Relaxed point defects in Ti2Ge3Si (C2221)

Each is one defect in a periodic cell, named by the atoms that it adds and removes. Nearby atoms may have rearranged, and its site needn't be the most stable one. Unless it was free, the lattice is the bulk crystal's, which may come from another functional.

Sb in place of one Ti atom (Ge24SbSi8Ti15), relaxed in r2SCAN:
48
Lattice="4.9675 8.5258 0 4.9675 -8.5258 0 -4.9675 0 -8.7008" pbc="T T T"
Ge -1.105 -1.493 -8.654
Ge 1.283 2.852 -8.697
Sb -3.785 -0.063 -8.372
Ti -0.001 2.129 -6.553
Ti 0.007 -6.392 -6.53
Si 2.499 -4.986 -6.534
Ge 0.003 -3.56 -6.521
Ti 2.49 -2.159 -6.537
Si 0.008 -0.696 -6.524
Ge 2.501 0.684 -6.533
Si 2.493 3.543 -6.535
Ge -0.003 4.964 -6.521
Ti 2.494 6.363 -6.52
Ge -2.353 0.875 -6.363
Si 4.814 -0.919 -6.344
Ge 3.722 -5.675 -4.375
Ti 1.281 -4.253 -4.356
Ge 1.228 -1.402 -4.405
Ge 1.224 1.416 -4.369
Ge 3.706 2.856 -4.399
Ti 1.264 4.265 -4.356
Ge 3.692 -2.828 -4.309
Ge 6.22 -1.399 -4.348
Ti -1.191 -0.018 -4.328
Ti 3.734 0.034 -4.336
Ge 6.16 1.42 -4.297
Ge 3.706 5.686 -4.328
Ti 2.516 -6.385 -2.192
Ge 4.967 -4.971 -2.193
Si 2.499 -3.505 -2.186
Ti -0.003 -2.132 -2.2
Ti 4.952 -2.091 -2.181
Ge 2.441 -0.688 -2.229
Ge 7.465 -0.649 -2.185
Si 0.077 0.743 -2.243
Si 4.967 0.689 -2.185
Ti 2.507 2.181 -2.223
Ge 4.979 3.568 -2.201
Si 2.486 4.99 -2.191
Ge 3.861 1.509 -0.089
Ge 6.247 -5.532 0
Ti 3.718 -4.251 -0.012
Ge 6.224 -2.872 -0.047
Ge 8.571 -1.519 -0.034
Ti 6.199 0.005 -0.011
Ge 8.627 1.514 -0.02
Ti 3.719 4.268 -0.016
Ge 6.232 5.498 -0.045

Sb in place of one Ge atom (Ge23SbSi8Ti16), relaxed in r2SCAN:
48
Lattice="4.9675 8.5258 0 4.9675 -8.5258 0 -4.9675 0 -8.7008" pbc="T T T"
Ge 1.278 -5.695 -8.673
Ge -1.221 -1.412 -8.681
Ge 3.775 -1.407 -8.68
Ti -3.741 -0.002 -8.699
Ge 1.25 2.835 -8.689
Si 2.546 -5.028 -6.515
Sb 0 -3.544 -6.526
Ti 2.501 -2.132 -6.533
Si 4.967 -0.722 -6.526
Si 0 -0.648 -6.526
Ge -2.49 0.698 -6.519
Ge 2.49 0.698 -6.532
Ti 0 2.12 -6.526
Ti 4.967 2.09 -6.526
Si 2.422 3.497 -6.536
Ge 0 4.97 -6.526
Ti 2.466 6.394 -6.518
Ge 3.717 -5.691 -4.362
Ge 1.221 -1.412 -4.37
Ge 6.16 -1.407 -4.371
Ti 3.741 -0.002 -4.352
Ge 3.69 2.831 -4.378
Ti 1.294 -4.291 -4.31
Ge 3.694 -2.849 -4.323
Ti -1.224 0.002 -4.345
Ge 1.216 1.412 -4.321
Ge 6.179 1.414 -4.316
Ti 1.257 4.257 -4.349
Ge 3.618 5.733 -4.251
Ti 2.484 -6.371 -2.175
Ge 4.975 -4.955 -2.173
Si 2.484 -3.539 -2.175
Ti 0.007 -2.112 -2.172
Ti 4.96 -2.112 -2.179
Ge 2.484 -0.692 -2.175
Ge 7.451 -0.674 -2.175
Si 0.009 0.716 -2.175
Si 4.959 0.716 -2.175
Ti 2.484 2.144 -2.175
Ge 4.96 3.57 -2.177
Si 2.484 4.922 -2.175
Ge 6.317 -2.793 -0.1
Ti 3.673 -4.291 -0.041
Ti 6.191 0.002 -0.005
Ge 3.752 1.412 -0.029
Ge 8.723 1.414 -0.035
Ti 3.711 4.257 -0.001
Ge 6.241 5.677 -0.027

Sb in place of one Si atom (Ge24SbSi7Ti16), relaxed in r2SCAN:
48
Lattice="4.9675 8.5258 0 4.9675 -8.5258 0 -4.9675 0 -8.7008" pbc="T T T"
Ge 1.28 -5.672 -8.672
Ge 3.751 -1.408 -8.668
Ti -3.739 0.006 -8.698
Ge 1.275 2.854 -8.681
Ti -1.253 4.269 -8.696
Si 2.499 -4.981 -6.518
Ge 0.004 -3.654 -6.524
Ti 2.514 -2.165 -6.51
Sb 0.006 -0.734 -6.525
Si 4.972 -0.733 -6.523
Ge -2.553 0.757 -6.505
Ge 2.562 0.758 -6.54
Ti 4.972 2.114 -6.523
Ti 0.007 2.163 -6.524
Si 2.479 3.546 -6.53
Ge 0.006 4.971 -6.524
Ti 2.464 6.362 -6.537
Ge 3.703 -5.673 -4.368
Ge 6.194 -1.409 -4.38
Ge 3.696 2.853 -4.375
Ti 1.265 4.269 -4.35
Ti 1.264 -4.265 -4.345
Ge 3.732 -2.863 -4.311
Ge 1.324 -1.482 -4.271
Ti -1.257 0.038 -4.294
Ti 3.749 0.005 -4.347
Ge 1.221 1.435 -4.32
Ge 6.163 1.434 -4.302
Ge 3.695 5.68 -4.315
Ti 2.489 -6.385 -2.174
Ge 4.983 -4.953 -2.172
Si 2.488 -3.566 -2.174
Ti 4.984 -2.114 -2.18
Ge 7.456 -0.702 -2.174
Ge 2.488 -0.627 -2.173
Si 0.013 0.718 -2.172
Si 4.965 0.72 -2.174
Ti 2.489 2.155 -2.172
Ge 4.962 3.573 -2.176
Si 2.489 4.979 -2.173
Ti 4.961 6.411 -2.167
Ge 3.655 -1.48 -0.076
Ti 6.237 0.039 -0.055
Ti 3.713 -4.264 -0.003
Ge 6.251 -2.846 -0.032
Ge 3.757 1.434 -0.025
Ge 8.749 1.434 -0.044
Ge 6.215 5.666 -0.036
